Relaxed structures: BaHgAsH

Biaxial strain was applied to BaHgAsH in the (001) plane. Positive strain is tensile. Indices refer to the conventional cell of the ordered crystal (P4/nmm). The atoms and the rest of the lattice relaxed, so that the only stress is the imposed one.

BaHgAsH (P4/nmm), relaxed in LDA (VASP):
{"group": "P4/nmm", "origin": 2, "cell": {"a": 4.51, "c": 8.225}, "sites": [["As", "2c", 0.25, 0.25, 0.2017], ["Ba", "2c", 0.25, 0.25, 0.6547], ["H", "2b", 0.25, 0.75, 0.5], ["Hg", "2a", 0.25, 0.75, 0]]}

BaHgAsH (P4/nmm), relaxed in HSE03 (our DFT code) (doubtful: it relaxed to a cell whose proportions differ from the given one's by over 8%):
{"group": "P4/nmm", "origin": 2, "cell": {"a": 4.508, "c": 9.103}, "sites": [["As", "2c", 0.25, 0.25, 0.1867], ["Ba", "2c", 0.25, 0.25, 0.6558], ["H", "2b", 0.25, 0.75, 0.5], ["Hg", "2a", 0.25, 0.75, 0]]}

BaHgAsH (P4/nmm), relaxed in optB88-vdW (SIESTA):
{"group": "P4/nmm", "origin": 2, "cell": {"a": 4.596, "c": 8.599}, "sites": [["As", "2c", 0.25, 0.25, 0.1981], ["Ba", "2c", 0.25, 0.25, 0.6544], ["H", "2b", 0.25, 0.75, 0.5], ["Hg", "2a", 0.25, 0.75, 0]]}

BaHgAsH (P4/nmm), -0.5% biaxial strain in the (001) plane, relaxed in PBEsol (our DFT code):
{"group": "P4/nmm", "origin": 2, "cell": {"a": 4.507, "c": 8.51}, "sites": [["As", "2c", 0.25, 0.25, 0.1978], ["Ba", "2c", 0.25, 0.25, 0.6554], ["H", "2b", 0.25, 0.75, 0.5], ["Hg", "2a", 0.25, 0.75, 0]]}

BaHgAsH (P4/nmm), -0.5% biaxial strain in the (001) plane, relaxed in LDA (VASP):
{"group": "P4/nmm", "origin": 2, "cell": {"a": 4.487, "c": 8.294}, "sites": [["As", "2c", 0.25, 0.25, 0.2015], ["Ba", "2c", 0.25, 0.25, 0.655], ["H", "2b", 0.25, 0.75, 0.5], ["Hg", "2a", 0.25, 0.75, 0]]}

BaHgAsH (P4/nmm), -0.5% biaxial strain in the (001) plane, relaxed in r2SCAN (VASP):
{"group": "P4/nmm", "origin": 2, "cell": {"a": 4.502, "c": 9.107}, "sites": [["As", "2c", 0.25, 0.25, 0.1883], ["Ba", "2c", 0.25, 0.25, 0.6564], ["H", "2b", 0.25, 0.75, 0.5], ["Hg", "2a", 0.25, 0.75, 0]]}

BaHgAsH (P4/nmm), -0.5% biaxial strain in the (001) plane, relaxed in HSE06 (our DFT code) (doubtful: it relaxed to a cell whose proportions differ from the given one's by over 8%):
{"group": "P4/nmm", "origin": 2, "cell": {"a": 4.476, "c": 9.19}, "sites": [["As", "2c", 0.25, 0.25, 0.1858], ["Ba", "2c", 0.25, 0.25, 0.6565], ["H", "2b", 0.25, 0.75, 0.5], ["Hg", "2a", 0.25, 0.75, 0]]}

BaHgAsH (P4/nmm), -0.5% biaxial strain in the (001) plane, relaxed in HSE03 (our DFT code) (doubtful: it relaxed to a cell whose proportions differ from the given one's by over 8%):
{"group": "P4/nmm", "origin": 2, "cell": {"a": 4.486, "c": 9.17}, "sites": [["As", "2c", 0.25, 0.25, 0.1862], ["Ba", "2c", 0.25, 0.25, 0.6562], ["H", "2b", 0.25, 0.75, 0.5], ["Hg", "2a", 0.25, 0.75, 0]]}

BaHgAsH (P4/nmm), -1% biaxial strain in the (001) plane, relaxed in PBEsol (our DFT code):
{"group": "P4/nmm", "origin": 2, "cell": {"a": 4.484, "c": 8.595}, "sites": [["As", "2c", 0.25, 0.25, 0.1972], ["Ba", "2c", 0.25, 0.25, 0.6559], ["H", "2b", 0.25, 0.75, 0.5], ["Hg", "2a", 0.25, 0.75, 0]]}

BaHgAsH (P4/nmm), -1% biaxial strain in the (001) plane, relaxed in LDA (VASP):
{"group": "P4/nmm", "origin": 2, "cell": {"a": 4.465, "c": 8.371}, "sites": [["As", "2c", 0.25, 0.25, 0.2011], ["Ba", "2c", 0.25, 0.25, 0.6554], ["H", "2b", 0.25, 0.75, 0.5], ["Hg", "2a", 0.25, 0.75, 0]]}

BaHgAsH (P4/nmm), -1% biaxial strain in the (001) plane, relaxed in r2SCAN (VASP):
{"group": "P4/nmm", "origin": 2, "cell": {"a": 4.48, "c": 9.177}, "sites": [["As", "2c", 0.25, 0.25, 0.1878], ["Ba", "2c", 0.25, 0.25, 0.657], ["H", "2b", 0.25, 0.75, 0.5], ["Hg", "2a", 0.25, 0.75, 0]]}

BaHgAsH (P4/nmm), -1% biaxial strain in the (001) plane, relaxed in HSE06 (our DFT code) (doubtful: it relaxed to a cell whose proportions differ from the given one's by over 8%):
{"group": "P4/nmm", "origin": 2, "cell": {"a": 4.454, "c": 9.259}, "sites": [["As", "2c", 0.25, 0.25, 0.1855], ["Ba", "2c", 0.25, 0.25, 0.657], ["H", "2b", 0.25, 0.75, 0.5], ["Hg", "2a", 0.25, 0.75, 0]]}

BaHgAsH (P4/nmm), -1% biaxial strain in the (001) plane, relaxed in HSE03 (our DFT code):
{"group": "P4/nmm", "origin": 2, "cell": {"a": 4.464, "c": 9.237}, "sites": [["As", "2c", 0.25, 0.25, 0.1859], ["Ba", "2c", 0.25, 0.25, 0.6567], ["H", "2b", 0.25, 0.75, 0.5], ["Hg", "2a", 0.25, 0.75, 0]]}

BaHgAsH (P4/nmm), -1.5% biaxial strain in the (001) plane, relaxed in PBEsol (our DFT code) (doubtful):
{"group": "P4/nmm", "origin": 2, "cell": {"a": 4.462, "c": 8.683}, "sites": [["As", "2c", 0.25, 0.25, 0.1964], ["Ba", "2c", 0.25, 0.25, 0.6566], ["H", "2b", 0.25, 0.75, 0.5], ["Hg", "2a", 0.25, 0.75, 0]]}

BaHgAsH (P4/nmm), -1.5% biaxial strain in the (001) plane, relaxed in LDA (VASP):
{"group": "P4/nmm", "origin": 2, "cell": {"a": 4.442, "c": 8.456}, "sites": [["As", "2c", 0.25, 0.25, 0.2005], ["Ba", "2c", 0.25, 0.25, 0.6559], ["H", "2b", 0.25, 0.75, 0.5], ["Hg", "2a", 0.25, 0.75, 0]]}

BaHgAsH (P4/nmm), -1.5% biaxial strain in the (001) plane, relaxed in r2SCAN (VASP):
{"group": "P4/nmm", "origin": 2, "cell": {"a": 4.457, "c": 9.245}, "sites": [["As", "2c", 0.25, 0.25, 0.1873], ["Ba", "2c", 0.25, 0.25, 0.6574], ["H", "2b", 0.25, 0.75, 0.5], ["Hg", "2a", 0.25, 0.75, 0]]}

BaHgAsH (P4/nmm), -1.5% biaxial strain in the (001) plane, relaxed in HSE06 (our DFT code) (doubtful: it relaxed to a cell whose proportions differ from the given one's by over 8%):
{"group": "P4/nmm", "origin": 2, "cell": {"a": 4.431, "c": 9.326}, "sites": [["As", "2c", 0.25, 0.25, 0.1851], ["Ba", "2c", 0.25, 0.25, 0.6573], ["H", "2b", 0.25, 0.75, 0.5], ["Hg", "2a", 0.25, 0.75, 0]]}

BaHgAsH (P4/nmm), -1.5% biaxial strain in the (001) plane, relaxed in HSE03 (our DFT code):
{"group": "P4/nmm", "origin": 2, "cell": {"a": 4.441, "c": 9.304}, "sites": [["As", "2c", 0.25, 0.25, 0.1855], ["Ba", "2c", 0.25, 0.25, 0.6571], ["H", "2b", 0.25, 0.75, 0.5], ["Hg", "2a", 0.25, 0.75, 0]]}

BaHgAsH (P4/nmm), -1.5% biaxial strain in the (001) plane, relaxed in optB88-vdW (SIESTA):
{"group": "P4/nmm", "origin": 2, "cell": {"a": 4.527, "c": 8.818}, "sites": [["As", "2c", 0.25, 0.25, 0.1968], ["Ba", "2c", 0.25, 0.25, 0.6559], ["H", "2b", 0.25, 0.75, 0.5], ["Hg", "2a", 0.25, 0.75, 0]]}

BaHgAsH (P4/nmm), -1.5% biaxial strain in the (001) plane, other dimensions held, relaxed in PBEsol (our DFT code):
{"group": "P4/nmm", "origin": 2, "cell": {"a": 4.462, "c": 8.428}, "sites": [["As", "2c", 0.25, 0.25, 0.2011], ["Ba", "2c", 0.25, 0.25, 0.6549], ["H", "2b", 0.25, 0.75, 0.5], ["Hg", "2a", 0.25, 0.75, 0]]}

BaHgAsH (P4/nmm), -1.5% biaxial strain in the (001) plane, other dimensions held, relaxed in LDA (VASP):
{"group": "P4/nmm", "origin": 2, "cell": {"a": 4.442, "c": 8.225}, "sites": [["As", "2c", 0.25, 0.25, 0.2047], ["Ba", "2c", 0.25, 0.25, 0.6545], ["H", "2b", 0.25, 0.75, 0.5], ["Hg", "2a", 0.25, 0.75, 0]]}

BaHgAsH (P4/nmm), -1.5% biaxial strain in the (001) plane, other dimensions held, relaxed in r2SCAN (VASP):
{"group": "P4/nmm", "origin": 2, "cell": {"a": 4.457, "c": 9.032}, "sites": [["As", "2c", 0.25, 0.25, 0.1908], ["Ba", "2c", 0.25, 0.25, 0.6562], ["H", "2b", 0.25, 0.75, 0.5], ["Hg", "2a", 0.25, 0.75, 0]]}

BaHgAsH (P4/nmm), -1.5% biaxial strain in the (001) plane, other dimensions held, relaxed in HSE06 (our DFT code) (doubtful: it relaxed to a cell whose proportions differ from the given one's by over 8%):
{"group": "P4/nmm", "origin": 2, "cell": {"a": 4.431, "c": 9.123}, "sites": [["As", "2c", 0.25, 0.25, 0.1883], ["Ba", "2c", 0.25, 0.25, 0.6564], ["H", "2b", 0.25, 0.75, 0.5], ["Hg", "2a", 0.25, 0.75, 0]]}

BaHgAsH (P4/nmm), -1.5% biaxial strain in the (001) plane, other dimensions held, relaxed in HSE03 (our DFT code) (doubtful: it relaxed to a cell whose proportions differ from the given one's by over 8%):
{"group": "P4/nmm", "origin": 2, "cell": {"a": 4.441, "c": 9.103}, "sites": [["As", "2c", 0.25, 0.25, 0.1887], ["Ba", "2c", 0.25, 0.25, 0.6562], ["H", "2b", 0.25, 0.75, 0.5], ["Hg", "2a", 0.25, 0.75, 0]]}
